Relaxed surfaces of ThNi2Si2 (I4/mmm)

Miller indices refer to the conventional cell with roughly a = 4.1 Å, c = 9.5 Å. A slab's termination, or an adsorbate's site, needn't be the most stable one. Unless it was free, the lattice is the bulk crystal's, which may come from another functional.

A (103) slab (12 Ni, 12 Si and 6 Th atoms), relaxed in PBEsol:
30
Lattice="4.0491 0 0 -2.0246 7.692 0 0 0 29.2853" pbc="T T F"
Ni 2.025 1.343 8.224
Si 0 6.78 8.312
Si 0 2.245 8.562
Th 2.025 4.552 8.553
Ni 2.025 7.61 8.959
Ni 0 5.835 10.443
Si 0 3.586 10.644
Th 2.025 1.28 10.917
Si 2.025 6.638 11.146
Ni 2.025 4.322 11.513
Ni 0 2.746 12.79
Si 0 0.455 13.119
Th 0 5.783 13.414
Si 2.025 3.438 13.672
Ni 2.025 1.134 14.025
Ni 2.025 7.254 15.26
Si 2.025 4.95 15.613
Th 0 2.604 15.872
Si 2.025 0.241 16.166
Ni 0 5.642 16.495
Ni 2.025 4.066 17.772
Si 2.025 1.75 18.14
Th 2.025 7.108 18.369
Si 0 4.802 18.641
Ni 0 2.553 18.843
Ni 2.025 0.778 20.326
Th 2.025 3.836 20.732
Si 0 6.143 20.724
Si 0 1.608 20.973
Ni 2.025 7.044 21.062

A (112) slab (12 Ni, 12 Si and 6 Th atoms), relaxed in PBEsol:
30
Lattice="5.5205 0 0 0 5.7263 0 0 0 29.1364" pbc="T T F"
Si 2.992 0 7.826
Th 4.105 2.863 8.484
Ni 1.313 1.297 8.64
Ni 1.313 4.43 8.64
Si 5.029 0 9.099
Si 1.525 2.863 10.241
Th 2.553 0 10.941
Ni 5.317 1.455 10.881
Ni 5.317 4.272 10.881
Si 3.61 2.863 11.516
Si 0.011 0 12.697
Ni 3.824 1.436 13.343
Th 1.072 2.863 13.343
Ni 3.824 4.29 13.343
Si 2.114 0 13.988
Si 4.053 2.863 15.149
Th 5.095 0 15.793
Ni 2.343 1.427 15.793
Ni 2.343 4.299 15.793
Si 0.635 2.863 16.439
Si 2.557 0 17.62
Th 3.614 2.863 18.196
Ni 0.85 1.408 18.256
Ni 0.85 4.318 18.256
Si 4.642 0 18.895
Si 1.138 2.863 20.038
Ni 4.854 1.567 20.497
Ni 4.854 4.16 20.497
Th 2.062 0 20.653
Si 3.174 2.863 21.31

A (102) slab (14 Ni, 14 Si and 7 Th atoms), relaxed in PBEsol:
35
Lattice="4.0491 0 0 0 12.4376 0 0 0 26.3102" pbc="T T F"
Si 0 4.576 7.871
Th 2.025 2.367 8.643
Ni 2.025 5.14 8.676
Ni 2.025 11.555 8.984
Si 0 0.073 9.183
Si 2.025 9.339 9.402
Th 0 7.119 9.991
Ni 0 10.257 10
Ni 0 4.034 10.144
Si 0 1.841 10.911
Si 2.025 4.892 10.887
Ni 2.025 2.705 11.636
Th 2.025 12.067 11.632
Ni 2.025 8.948 11.658
Si 0 9.804 12.317
Si 2.025 6.793 12.375
Ni 0 7.615 13.113
Ni 0 1.441 13.198
Th 0 4.528 13.155
Si 2.025 2.263 13.935
Si 0 11.69 13.993
Ni 2.025 0.108 14.652
Ni 2.025 6.351 14.674
Th 2.025 9.427 14.678
Si 2.025 4.165 15.423
Si 0 7.216 15.399
Ni 0 5.022 16.166
Th 0 1.938 16.319
Ni 0 11.237 16.311
Si 2.025 12.155 16.908
Si 0 8.983 17.128
Ni 2.025 9.94 17.326
Ni 2.025 3.917 17.634
Th 2.025 6.69 17.667
Si 0 4.481 18.439

A (001) slab (6 Ni, 6 Si and 3 Th atoms), relaxed in PBEsol with the first 5 atoms held:
15
Lattice="4.0491 0 0 0 4.0491 0 0 0 28.5492" pbc="T T F"
Th 2.025 2.025 12.53
Si 0 0 13.761
Ni 2.025 0 14.89
Ni 0 2.025 14.89
Si 2.025 2.025 16.019
Th 0 0 8.094
Si 2.025 2.025 8.982
Ni 2.025 0 10.139
Ni 0 2.025 10.139
Si 0 0 11.33
Th 0 0 17.178
Si 2.025 2.025 18.504
Ni 2.025 0 19.602
Ni 0 2.025 19.602
Si 0 0 20.552
